Relaxed point defects in BiVO4 (Pbcn)

Each is one defect in a periodic cell, named by the atoms that it adds and removes. Nearby atoms may have rearranged, and its site needn't be the most stable one. Unless it was free, the lattice is the bulk crystal's, which may come from another functional.

One O vacancy (Bi16O63V16, charge +2), loosely relaxed in r2SCAN:
95
Lattice="0 0 -10.6134 10.0459 0 -5.3067 0 -11.9791 0" pbc="T T T"
V 7.516 -1.25 -14.575
Bi 10.044 -10.685 -14.548
V 9.703 -6.88 -14.07
O 6.323 -6.363 -13.713
O 6.249 -0.387 -13.685
O 9.277 -8.384 -13.523
O 8.268 -2.283 -13.484
O 5.772 -3.657 -13.11
O 6.735 -9.673 -12.973
O 8.904 -5.74 -12.905
O 8.834 -11.539 -12.821
V 5.067 -4.715 -11.987
V 2.479 -10.704 -11.908
V 7.521 -10.718 -11.908
Bi 4.993 -1.362 -11.935
Bi 7.364 -7.489 -11.742
O 1.399 -5.489 -11.159
O 1.22 -11.627 -11.058
O 6.347 -5.535 -11.077
O 6.25 -11.593 -11.022
O 4.276 -3.692 -10.894
O 9.28 -3.675 -10.852
O 3.141 -9.641 -10.776
O 8.227 -9.636 -10.81
O 5.744 -8.27 -10.352
O 1.777 -2.35 -10.397
O 6.772 -2.318 -10.391
O 3.792 -6.367 -10.21
O 8.757 -6.405 -10.202
O 3.779 -0.398 -10.168
O 8.796 -0.392 -10.185
Bi 2.565 -4.589 -9.411
Bi 4.998 -10.609 -9.257
V 2.499 -1.287 -9.299
V 7.506 -1.261 -9.301
Bi 10.039 -10.579 -9.239
V 4.987 -7.225 -9.223
Bi 7.542 -4.564 -9.24
O 1.343 -6.593 -8.578
O 6.317 -6.401 -8.397
O 1.207 -0.438 -8.394
O 6.211 -0.414 -8.398
O 9.303 -8.299 -8.179
O 3.271 -2.309 -8.204
O 8.257 -2.31 -8.203
O 4.25 -8.303 -8.144
O 5.752 -3.689 -7.768
O 1.761 -9.691 -7.693
O 6.774 -9.67 -7.695
O 0.755 -3.702 -7.725
O 3.787 -5.658 -7.582
O 8.808 -5.623 -7.555
O 3.795 -11.571 -7.501
O 8.801 -11.588 -7.523
Bi 7.576 -7.458 -6.655
V 5.019 -4.746 -6.673
Bi 4.999 -1.385 -6.655
Bi 10.039 -1.425 -6.672
V 2.515 -10.717 -6.592
V 7.544 -10.716 -6.609
Bi 2.598 -7.468 -6.62
V 0.041 -4.706 -6.6
Bi 0.004 -1.383 -6.583
O 1.325 -5.548 -5.767
O 6.365 -5.523 -5.763
O 1.235 -11.587 -5.715
O 6.278 -11.597 -5.711
O 8.347 -9.649 -5.562
O 4.249 -3.704 -5.585
O 9.28 -3.715 -5.554
O 3.262 -9.622 -5.525
O 0.73 -8.297 -5.082
O 1.763 -2.323 -5.097
O 5.819 -8.291 -5.046
O 8.963 -6.522 -4.961
O 6.768 -2.372 -5.032
O 3.803 -6.382 -4.907
O 3.78 -0.371 -4.869
O 8.803 -0.402 -4.846
Bi 7.408 -4.405 -4.096
Bi 5.009 -10.577 -3.964
V 0.002 -7.252 -3.984
V 5.065 -7.23 -3.973
Bi 2.543 -4.548 -4.029
V 2.499 -1.255 -4
O 1.338 -6.405 -3.148
O 1.206 -0.423 -3.095
O 4.261 -8.256 -2.851
O 3.258 -2.296 -2.911
O 0.704 -3.646 -2.479
O 1.712 -9.665 -2.395
O 3.785 -5.602 -2.255
O 3.8 -11.525 -2.183
Bi 2.607 -7.336 -1.465
V 0.024 -4.723 -1.363

One V vacancy (Bi16O64V15, charge -5), relaxed in r2SCAN:
95
Lattice="0 0 -10.6134 10.0459 0 -5.3067 0 -11.9791 0" pbc="T T T"
O 6.378 -6.464 -13.849
O 6.227 -0.434 -13.74
O 8.318 -2.32 -13.559
O 9.287 -8.244 -13.293
O 6.777 -9.728 -13.095
O 5.767 -3.594 -13.041
O 8.688 -5.489 -12.855
O 8.717 -11.695 -12.786
Bi 7.68 -7.519 -12.168
V 7.52 -10.767 -11.952
Bi 10.028 -1.403 -12.035
V 2.525 -10.766 -11.93
V 5.023 -4.655 -11.943
Bi 5.022 -1.461 -11.942
Bi 2.364 -7.519 -11.715
O 1.328 -11.693 -11.096
O 6.227 -11.588 -11.056
O 6.259 -5.551 -11.09
O 1.357 -5.489 -11.028
O 8.274 -9.712 -10.859
O 9.384 -3.856 -10.87
O 3.267 -9.726 -10.788
O 4.278 -3.595 -10.844
O 0.758 -8.244 -10.59
O 6.854 -2.317 -10.469
O 5.705 -8.386 -10.363
O 1.728 -2.32 -10.326
O 8.725 -6.519 -10.249
O 3.817 -0.433 -10.144
O 8.809 -0.376 -10.106
O 3.667 -6.465 -10.034
Bi 7.648 -4.673 -9.474
Bi 5.023 -10.566 -9.29
Bi -0.001 -9.664 -9.288
V 5.042 -7.306 -9.254
V 7.547 -1.301 -9.294
Bi 2.452 -4.662 -9.207
V 2.517 -1.277 -9.247
O 6.347 -6.407 -8.466
O 6.257 -0.466 -8.414
O 1.294 -0.472 -8.299
O 9.299 -8.329 -8.211
O 3.315 -2.319 -8.166
O 8.309 -2.33 -8.206
O 4.361 -8.354 -8.12
O 1.236 -6.033 -8.016
O 6.836 -9.751 -7.785
O 1.828 -9.566 -7.752
O 8.828 -5.638 -7.726
O 5.794 -3.607 -7.719
O 0.739 -3.533 -7.739
O 3.8 -11.546 -7.503
O 8.884 -11.525 -7.465
O 3.81 -5.59 -7.488
V 0.098 -4.81 -6.806
V 2.483 -10.7 -6.665
Bi 7.648 -7.261 -6.65
V 7.562 -10.7 -6.604
Bi 2.397 -7.261 -6.62
V 5.022 -4.653 -6.636
Bi 5.022 -1.453 -6.635
V 9.947 -4.81 -6.465
O 1.161 -11.526 -5.805
O 6.245 -11.546 -5.767
O 6.235 -5.589 -5.783
O 4.251 -3.608 -5.552
O 3.209 -9.751 -5.485
O 8.216 -9.565 -5.518
O 1.217 -5.638 -5.544
O 9.306 -3.534 -5.532
O 8.809 -6.034 -5.254
O 5.684 -8.352 -5.149
O 0.746 -8.329 -5.06
O 1.736 -2.329 -5.064
O 6.73 -2.319 -5.106
O 8.75 -0.471 -4.972
O 3.787 -0.465 -4.855
O 3.697 -6.408 -4.804
Bi 7.593 -4.662 -4.064
Bi -0.001 -10.585 -3.981
Bi 5.023 -10.566 -3.979
V -0.001 -7.255 -3.982
V 5.003 -7.306 -4.014
V 2.498 -1.301 -3.975
V 7.528 -1.277 -4.025
Bi 2.397 -4.674 -3.796
O 1.237 -0.376 -3.163
O 1.319 -6.518 -3.021
O 4.339 -8.387 -2.905
O 3.191 -2.317 -2.802
O 1.771 -9.712 -2.409
O 0.663 -3.855 -2.4
O 3.819 -11.587 -2.212
O 3.787 -5.552 -2.181
Bi 0.018 -1.402 -1.235

One V vacancy (Bi16O64V15, charge -4, atomic moments summing to 0.8 μB), loosely relaxed in r2SCAN:
95
Lattice="0 0 -10.6134 10.0459 0 -5.3067 0 -11.9791 0" pbc="T T T"
Bi 9.995 -9.82 -14.484
O 6.374 -6.467 -13.843
O 6.225 -0.436 -13.731
O 8.31 -2.309 -13.559
O 9.239 -8.292 -13.353
O 6.741 -9.723 -13.064
O 5.735 -3.607 -13.062
O 8.706 -5.519 -12.862
O 8.75 -11.632 -12.81
Bi 7.678 -7.524 -12.168
Bi 10.012 -1.399 -12.045
V 7.511 -10.759 -11.939
V 2.5 -10.739 -11.903
V 5.027 -4.656 -11.944
Bi 5.007 -1.448 -11.935
Bi 2.518 -7.392 -11.848
O 1.305 -11.69 -11.084
O 1.367 -5.543 -11.051
O 6.283 -5.537 -11.116
O 6.227 -11.588 -11.048
O 8.26 -9.693 -10.858
O 9.373 -3.855 -10.883
O 4.293 -3.599 -10.844
O 3.205 -9.694 -10.744
O 6.846 -2.312 -10.482
O 5.713 -8.38 -10.375
O 0.892 -8.256 -10.436
O 1.725 -2.319 -10.33
O 8.752 -6.499 -10.248
O 3.701 -6.445 -10.08
O 3.804 -0.425 -10.135
O 8.788 -0.357 -10.127
Bi 7.647 -4.653 -9.475
Bi 5.006 -10.572 -9.267
Bi 10.032 -10.597 -9.281
V 5.045 -7.307 -9.265
V 7.534 -1.295 -9.306
Bi 2.435 -4.676 -9.215
V 2.509 -1.279 -9.243
O 6.338 -6.397 -8.483
O 6.24 -0.476 -8.414
O 1.273 -0.468 -8.309
O 9.299 -8.316 -8.206
O 3.302 -2.317 -8.16
O 8.311 -2.333 -8.238
O 4.349 -8.351 -8.131
O 1.239 -6.066 -8.043
O 6.829 -9.756 -7.76
O 1.783 -9.576 -7.709
O 8.809 -5.619 -7.717
O 5.782 -3.598 -7.724
O 0.736 -3.542 -7.749
O 3.784 -11.538 -7.498
O 8.866 -11.547 -7.469
O 3.806 -5.584 -7.505
V 0.097 -4.809 -6.804
Bi 7.631 -7.279 -6.656
V 2.478 -10.703 -6.632
V 7.57 -10.701 -6.588
Bi 2.411 -7.265 -6.648
V 5.027 -4.656 -6.646
Bi 5.02 -1.467 -6.636
V 9.966 -4.83 -6.512
O 1.167 -11.549 -5.786
O 6.264 -5.581 -5.802
O 6.265 -11.548 -5.738
O 1.255 -5.602 -5.572
O 4.256 -3.611 -5.559
O 9.308 -3.584 -5.556
O 3.206 -9.745 -5.465
O 8.272 -9.566 -5.523
O 8.843 -6.121 -5.248
O 5.686 -8.362 -5.128
O 0.746 -8.329 -5.068
O 6.737 -2.325 -5.119
O 1.727 -2.34 -5.045
O 8.759 -0.468 -4.956
O 3.735 -6.38 -4.819
O 3.784 -0.463 -4.842
Bi 7.64 -4.706 -4.088
Bi 5.015 -10.582 -3.962
V 0.005 -7.261 -3.989
V 5.004 -7.299 -4.013
V 2.487 -1.29 -3.97
V 7.515 -1.281 -4.032
Bi 2.416 -4.635 -3.857
O 1.233 -0.36 -3.15
O 1.335 -6.496 -3.049
O 4.292 -8.344 -2.88
O 3.185 -2.297 -2.793
O 1.722 -9.685 -2.361
O 0.697 -3.865 -2.411
O 3.81 -11.542 -2.185
O 3.76 -5.594 -2.159
Bi 0.014 -1.398 -1.23

One Bi vacancy (Bi15O64V16, charge -3), loosely relaxed in r2SCAN:
95
Lattice="0 0 -10.6134 10.0459 0 -5.3067 0 -11.9791 0" pbc="T T T"
O 6.324 -6.424 -13.721
O 6.192 -0.43 -13.749
O 8.312 -2.389 -13.573
O 9.277 -8.226 -13.432
O 6.772 -9.653 -13.09
O 5.788 -3.685 -13.048
O 8.639 -11.769 -12.806
O 8.75 -5.543 -12.829
V 7.538 -10.724 -11.998
Bi 7.587 -7.447 -12.022
V 2.513 -10.724 -11.887
Bi 2.462 -7.449 -11.865
V 5.024 -4.717 -11.945
Bi 5.025 -1.355 -11.943
O 1.417 -11.772 -11.076
O 6.246 -11.55 -11.074
O 6.291 -5.582 -11.059
O 1.298 -5.544 -11.059
O 8.343 -9.684 -10.92
O 3.277 -9.652 -10.796
O 4.263 -3.682 -10.844
O 9.307 -3.692 -10.824
O 0.772 -8.225 -10.456
O 5.783 -8.313 -10.392
O 6.802 -2.318 -10.415
O 1.736 -2.39 -10.315
O 3.725 -6.424 -10.168
O 8.772 -6.392 -10.201
O 3.865 -0.434 -10.137
O 8.828 -0.397 -10.107
Bi 5.017 -10.583 -9.283
V 0.001 -7.294 -9.291
V 5.043 -7.256 -9.306
Bi 2.507 -4.554 -9.285
Bi 7.534 -4.595 -9.315
V 2.524 -1.289 -9.276
V 7.547 -1.29 -9.287
O 1.288 -6.412 -8.402
O 6.315 -6.381 -8.434
O 6.277 -0.418 -8.4
O 1.356 -0.485 -8.298
O 4.323 -8.283 -8.169
O 9.284 -8.277 -8.201
O 3.34 -2.351 -8.216
O 8.272 -2.343 -8.191
O 6.819 -9.684 -7.792
O 1.86 -9.526 -7.688
O 0.777 -3.693 -7.724
O 5.789 -3.675 -7.738
O 3.838 -11.512 -7.508
O 8.897 -11.512 -7.476
O 3.753 -5.578 -7.518
O 8.766 -5.588 -7.539
V 2.493 -10.666 -6.666
Bi 2.512 -7.428 -6.659
Bi 0.008 -1.303 -6.733
V 7.562 -10.665 -6.614
Bi 7.537 -7.426 -6.615
V 0.005 -4.719 -6.624
V 5.025 -4.707 -6.638
Bi 5.026 -1.36 -6.635
O 1.161 -11.513 -5.796
O 6.221 -11.515 -5.768
O 6.295 -5.579 -5.757
O 1.283 -5.588 -5.736
O 8.191 -9.525 -5.589
O 9.274 -3.692 -5.551
O 3.233 -9.684 -5.487
O 4.263 -3.674 -5.539
O 0.768 -8.276 -5.075
O 5.728 -8.284 -5.107
O 1.78 -2.342 -5.084
O 6.713 -2.346 -5.062
O 8.704 -0.488 -4.972
O 8.76 -6.413 -4.872
O 3.781 -0.419 -4.874
O 3.734 -6.382 -4.842
Bi 0.007 -10.6 -3.982
Bi 5.036 -10.584 -3.989
V 5.006 -7.258 -3.97
V 0.002 -7.237 -3.985
Bi 2.516 -4.594 -3.96
Bi 7.541 -4.555 -3.988
V 2.509 -1.29 -3.989
V 7.53 -1.287 -3.999
O 1.231 -0.395 -3.166
O 1.277 -6.392 -3.075
O 4.268 -8.314 -2.883
O 3.25 -2.32 -2.862
O 0.745 -3.692 -2.451
O 1.708 -9.685 -2.351
O 3.81 -11.546 -2.197
O 3.756 -5.582 -2.216
V -0.001 -4.72 -1.345
Bi 0.008 -1.306 -1.232

One interstitial O atom (Bi16O65V16, charge -2), loosely relaxed in r2SCAN:
97
Lattice="0 0 -10.6134 10.0459 0 -5.3067 0 -11.9791 0" pbc="T T T"
Bi 10.02 -10.606 -14.578
Bi 7.562 -4.56 -14.605
O 6.108 -0.549 -13.801
O 6.324 -6.392 -13.734
O 9.31 -8.226 -13.543
O 8.263 -2.384 -13.518
O 6.853 -9.598 -13.031
O 5.797 -3.694 -13.033
O 8.817 -5.57 -12.882
O 8.626 -11.689 -12.673
Bi 7.626 -7.448 -12.01
Bi 4.953 -1.352 -11.965
V 5.055 -4.738 -11.935
V 7.51 -10.646 -11.843
O 5.845 -11.38 -11.432
O 8.574 -9.427 -11.134
O 1.102 -11.461 -11.04
O 1.315 -5.579 -11.047
O 6.34 -5.578 -11.047
O 3.26 -9.643 -10.942
O 9.342 -3.676 -10.877
O 4.311 -3.703 -10.818
O 6.876 -2.111 -10.458
O 5.879 -8.353 -10.379
O 0.779 -8.329 -10.402
O 1.774 -2.333 -10.381
O 3.805 -6.435 -10.209
O 8.833 -6.331 -10.218
O 3.727 -0.405 -10.182
O 9.224 -0.783 -10.005
O 7.515 -11.134 -9.811
Bi 5.271 -10.672 -9.372
Bi 9.698 -10.613 -9.415
V 5.097 -7.276 -9.322
V 0.053 -7.23 -9.342
Bi 2.563 -4.587 -9.313
Bi 7.568 -4.581 -9.297
V 2.493 -1.27 -9.281
V 7.584 -1.147 -9.276
O 1.182 -0.407 -8.454
O 1.347 -6.416 -8.425
O 6.378 -6.392 -8.431
O 6.071 -0.551 -8.373
O 4.348 -8.255 -8.186
O 9.243 -8.265 -8.243
O 3.253 -2.326 -8.171
O 8.186 -2.262 -8.099
O 0.807 -3.718 -7.758
O 1.803 -9.623 -7.728
O 5.753 -3.681 -7.741
O 6.795 -9.631 -7.585
O 3.702 -11.651 -7.486
O 8.709 -11.624 -7.457
O 3.776 -5.592 -7.536
O 8.762 -5.55 -7.541
Bi 2.554 -7.433 -6.655
Bi 7.561 -7.389 -6.661
V 0.047 -4.744 -6.655
Bi 4.935 -1.405 -6.671
Bi 9.955 -1.404 -6.674
V 2.507 -10.703 -6.619
V 5.035 -4.733 -6.635
Bi 0.064 -1.471 -6.553
V 7.516 -10.705 -6.509
O 1.173 -11.526 -5.805
O 1.343 -5.58 -5.771
O 6.329 -5.594 -5.777
O 6.177 -11.548 -5.711
O 3.307 -9.662 -5.525
O 4.27 -3.726 -5.505
O 9.314 -3.699 -5.503
O 8.319 -9.655 -5.447
O 5.778 -8.304 -5.064
O 0.828 -8.236 -5.079
O 6.84 -2.37 -5.128
O 1.781 -2.271 -5.068
O 3.758 -6.401 -4.865
O 8.823 -6.366 -4.929
O 8.732 -0.352 -4.808
O 3.711 -0.346 -4.839
V 5.039 -7.262 -3.97
V 0.029 -7.23 -3.997
Bi 2.561 -4.586 -3.987
V 7.492 -1.323 -3.973
Bi 4.95 -10.628 -3.947
V 2.49 -1.245 -3.9
O 1.277 -6.368 -3.074
O 1.187 -0.472 -3.006
O 4.275 -8.29 -2.853
O 3.268 -2.365 -2.889
O 1.719 -9.581 -2.43
O 0.724 -3.651 -2.396
O 3.603 -11.648 -2.291
O 3.768 -5.581 -2.23
V 2.414 -10.674 -1.362
Bi 2.555 -7.463 -1.356
V 0.015 -4.729 -1.308

One interstitial O atom (Bi16O65V16, charge -1, atomic moments summing to 0.9 μB), loosely relaxed in r2SCAN:
97
Lattice="0 0 -10.6134 10.0459 0 -5.3067 0 -11.9791 0" pbc="T T T"
Bi 10.037 -10.603 -14.591
O 6.145 -0.529 -13.768
O 6.309 -6.375 -13.724
O 9.294 -8.239 -13.55
O 8.266 -2.364 -13.511
O 6.838 -9.636 -13.044
O 5.779 -3.683 -13.029
O 8.795 -5.571 -12.865
O 8.705 -11.649 -12.711
Bi 7.601 -7.394 -11.989
Bi 4.954 -1.423 -11.97
V 7.587 -10.614 -11.86
V 5.042 -4.741 -11.938
O 5.87 -11.366 -11.405
O 1.127 -11.493 -11.057
O 8.584 -9.437 -11.101
O 1.3 -5.574 -11.056
O 6.33 -5.582 -11.052
O 3.211 -9.639 -10.933
O 9.335 -3.667 -10.866
O 4.304 -3.701 -10.823
O 0.758 -8.322 -10.415
O 5.842 -8.348 -10.37
O 1.75 -2.316 -10.38
O 6.878 -2.132 -10.44
O 3.779 -6.432 -10.214
O 8.814 -6.349 -10.212
O 3.745 -0.419 -10.17
O 7.309 -11.207 -9.965
O 9.193 -0.711 -10.005
Bi 5.156 -10.646 -9.283
Bi 9.976 -10.645 -9.348
V 5.071 -7.273 -9.315
V 0.032 -7.236 -9.342
Bi 2.54 -4.601 -9.303
Bi 7.554 -4.575 -9.281
V 2.492 -1.272 -9.276
V 7.575 -1.165 -9.256
O 1.326 -6.415 -8.429
O 6.355 -6.39 -8.427
O 1.209 -0.385 -8.426
O 6.081 -0.547 -8.343
O 4.319 -8.265 -8.185
O 9.262 -8.259 -8.212
O 3.248 -2.325 -8.168
O 8.182 -2.287 -8.103
O 0.788 -3.716 -7.752
O 1.799 -9.631 -7.736
O 5.744 -3.678 -7.729
O 6.75 -9.655 -7.633
O 3.744 -11.629 -7.477
O 8.705 -11.635 -7.543
O 3.76 -5.597 -7.54
O 8.747 -5.539 -7.537
Bi 2.539 -7.423 -6.656
Bi 7.556 -7.388 -6.665
Bi 4.96 -1.435 -6.663
V 2.526 -10.689 -6.626
V 7.515 -10.72 -6.571
V 0.03 -4.739 -6.645
V 5.022 -4.742 -6.631
Bi 0.041 -1.461 -6.556
Bi 9.975 -1.402 -6.646
O 1.212 -11.522 -5.761
O 1.323 -5.585 -5.765
O 6.321 -5.596 -5.771
O 6.227 -11.573 -5.704
O 8.329 -9.679 -5.517
O 3.311 -9.646 -5.544
O 4.261 -3.731 -5.507
O 9.313 -3.672 -5.517
O 0.83 -8.273 -5.051
O 5.793 -8.308 -5.051
O 6.824 -2.372 -5.11
O 1.773 -2.267 -5.062
O 3.753 -6.406 -4.87
O 8.803 -6.361 -4.927
O 3.738 -0.351 -4.823
O 8.778 -0.394 -4.838
V 5.036 -7.262 -3.971
V 0.02 -7.242 -3.994
Bi 2.54 -4.603 -3.99
Bi 7.552 -4.571 -4.003
V 7.504 -1.316 -3.98
Bi 5.018 -10.611 -3.938
V 2.512 -1.241 -3.926
O 1.268 -6.363 -3.083
O 1.246 -0.372 -3.025
O 4.278 -8.291 -2.854
O 3.27 -2.332 -2.868
O 1.726 -9.638 -2.487
O 0.728 -3.65 -2.411
O 3.713 -11.612 -2.235
O 3.75 -5.581 -2.228
V 2.437 -10.695 -1.374
Bi 2.536 -7.436 -1.351
V 0.008 -4.715 -1.32

One interstitial V atom (Bi16O64V17, charge +5), loosely relaxed in r2SCAN:
97
Lattice="0 0 -10.6134 10.0459 0 -5.3067 0 -11.9791 0" pbc="T T T"
V 7.645 -1.178 -14.535
O 6.152 -6.195 -13.839
O 6.516 -0.138 -13.563
O 9.31 -8.199 -13.536
O 8.376 -2.274 -13.483
O 5.795 -3.608 -13.05
O 6.763 -9.584 -13.036
O 8.655 -5.441 -12.84
O 8.935 -11.422 -12.712
V 7.338 -10.932 -12.256
Bi 7.416 -7.216 -12.337
V 2.58 -10.765 -11.961
V 5.018 -4.677 -11.979
V 9.978 -4.75 -11.893
Bi 5.018 -1.517 -11.869
O 6.266 -5.558 -11.117
O 1.324 -11.607 -11.004
O 6.277 -11.608 -11.029
O 1.228 -5.638 -11.017
O 3.369 -9.693 -10.9
O 4.299 -3.6 -10.871
O 9.283 -3.7 -10.783
O 8.11 -9.725 -10.648
O 0.781 -8.298 -10.406
O 6.783 -2.303 -10.359
O 1.725 -2.329 -10.313
O 8.438 -7.012 -10.21
O 3.766 -6.423 -10.188
O 3.844 -0.487 -10.185
O 6.006 -8.207 -10.101
O 8.942 -0.498 -10.102
V 7.675 -8.58 -9.511
Bi 4.944 -10.7 -9.349
Bi 0.127 -10.53 -9.296
V 0.048 -7.195 -9.342
Bi 2.452 -4.545 -9.301
V 7.582 -1.266 -9.265
Bi 7.434 -4.412 -9.207
V 2.511 -1.269 -9.237
V 4.917 -7.099 -9.077
O 9.201 -8.358 -8.43
O 1.286 -6.356 -8.379
O 6.329 -0.335 -8.401
O 6.304 -6.33 -8.31
O 1.264 -0.364 -8.347
O 8.245 -2.373 -8.164
O 3.244 -2.328 -8.162
O 4.237 -8.286 -8.111
O 7.003 -9.552 -8.048
O 5.768 -3.652 -7.79
O 1.769 -9.67 -7.737
O 3.825 -5.689 -7.674
O 3.786 -11.644 -7.568
O 0.898 -3.762 -7.562
O 8.861 -11.607 -7.467
O 8.751 -5.517 -7.542
V 2.541 -10.753 -6.676
V 7.587 -10.665 -6.738
Bi 2.504 -7.46 -6.709
V 5.003 -4.716 -6.692
V 10.034 -4.724 -6.602
Bi 0.107 -1.439 -6.552
Bi 5.082 -1.396 -6.646
Bi 7.544 -7.204 -6.449
O 6.252 -11.413 -5.859
O 6.308 -5.472 -5.758
O 1.355 -11.632 -5.696
O 8.3 -9.634 -5.653
O 3.36 -9.715 -5.607
O 0.796 -5.966 -5.588
O 4.234 -3.674 -5.637
O 9.302 -3.622 -5.535
O 5.757 -8.218 -5.127
O 1.814 -2.281 -5.061
O 0.971 -8.495 -5.009
O 3.654 -6.347 -4.981
O 6.755 -2.163 -4.974
O 8.761 -6.294 -4.828
O 3.931 -0.454 -4.847
O 8.898 -0.374 -4.826
V 0.192 -7.271 -4.206
Bi 4.962 -10.486 -4.1
V 4.923 -7.171 -4.077
Bi 7.481 -4.355 -4.008
V 2.622 -1.29 -3.963
Bi 0.206 -10.752 -3.9
Bi 2.495 -4.5 -3.838
O 1.261 -6.519 -3.071
O 4.226 -8.235 -2.961
O 1.34 -0.457 -3.024
O 3.307 -2.447 -2.913
O 1.781 -9.696 -2.405
O 0.818 -3.708 -2.378
O 3.822 -11.629 -2.263
O 3.661 -5.501 -2.222
Bi 2.518 -7.47 -1.329
Bi 0.08 -1.46 -1.228

One interstitial V atom (Bi16O64V17, charge +4, atomic moments summing to 0.9 μB), loosely relaxed in r2SCAN:
97
Lattice="0 0 -10.6134 10.0459 0 -5.3067 0 -11.9791 0" pbc="T T T"
V 7.643 -1.185 -14.518
O 6.183 -6.223 -13.836
O 6.514 -0.147 -13.55
O 9.305 -8.209 -13.536
O 8.372 -2.285 -13.468
O 6.785 -9.589 -13.063
O 5.783 -3.614 -13.055
O 8.68 -5.472 -12.842
O 8.933 -11.441 -12.723
Bi 7.426 -7.227 -12.284
V 7.362 -10.901 -12.226
V 2.579 -10.759 -11.956
V 5.007 -4.669 -11.974
V 9.987 -4.746 -11.887
Bi 5.017 -1.486 -11.868
O 6.265 -5.553 -11.12
O 1.306 -11.593 -11.015
O 6.258 -11.59 -11.039
O 1.227 -5.639 -11.028
O 3.359 -9.693 -10.888
O 4.295 -3.597 -10.864
O 9.262 -3.697 -10.789
O 8.129 -9.737 -10.683
O 0.77 -8.303 -10.405
O 6.777 -2.302 -10.356
O 1.725 -2.313 -10.325
O 5.945 -8.266 -10.204
O 8.493 -6.927 -10.2
O 3.76 -6.398 -10.183
O 3.835 -0.467 -10.183
O 8.934 -0.502 -10.104
V 7.737 -8.589 -9.508
Bi 4.959 -10.656 -9.338
Bi 0.117 -10.532 -9.295
V 0.038 -7.204 -9.342
Bi 2.48 -4.567 -9.289
V 7.578 -1.27 -9.259
V 4.975 -7.189 -9.201
Bi 7.432 -4.436 -9.216
V 2.514 -1.266 -9.242
O 9.253 -8.34 -8.371
O 1.29 -6.367 -8.387
O 6.29 -6.387 -8.354
O 6.332 -0.332 -8.403
O 1.268 -0.363 -8.35
O 4.224 -8.28 -8.15
O 8.239 -2.379 -8.159
O 3.252 -2.323 -8.167
O 6.966 -9.555 -8.013
O 5.756 -3.667 -7.803
O 1.773 -9.671 -7.743
O 3.794 -11.632 -7.551
O 3.753 -5.613 -7.593
O 0.882 -3.743 -7.563
O 8.859 -11.602 -7.466
O 8.743 -5.523 -7.542
V 2.537 -10.747 -6.672
V 7.578 -10.653 -6.742
Bi 2.533 -7.437 -6.731
V 4.986 -4.692 -6.671
V 10.026 -4.727 -6.603
Bi 0.106 -1.452 -6.554
Bi 5.086 -1.386 -6.641
Bi 7.531 -7.228 -6.462
O 6.246 -11.419 -5.85
O 6.306 -5.478 -5.77
O 1.349 -11.636 -5.699
O 3.343 -9.718 -5.587
O 8.291 -9.629 -5.643
O 0.887 -5.877 -5.574
O 4.269 -3.626 -5.603
O 9.294 -3.629 -5.53
O 0.909 -8.46 -5.068
O 5.747 -8.231 -5.131
O 1.809 -2.299 -5.058
O 3.672 -6.343 -4.952
O 6.764 -2.169 -4.965
O 8.758 -6.305 -4.841
O 3.934 -0.468 -4.837
O 8.901 -0.384 -4.811
V 0.162 -7.27 -4.19
Bi 4.974 -10.512 -4.101
V 4.936 -7.186 -4.062
Bi 7.487 -4.381 -4.01
V 2.616 -1.309 -3.957
Bi 0.195 -10.755 -3.901
Bi 2.462 -4.564 -3.869
O 1.292 -6.493 -3.084
O 1.326 -0.469 -3.028
O 4.245 -8.236 -2.936
O 3.294 -2.432 -2.89
O 1.798 -9.701 -2.421
O 0.801 -3.71 -2.381
O 3.822 -11.629 -2.255
O 3.666 -5.512 -2.215
Bi 2.51 -7.439 -1.338
Bi 0.072 -1.455 -1.227
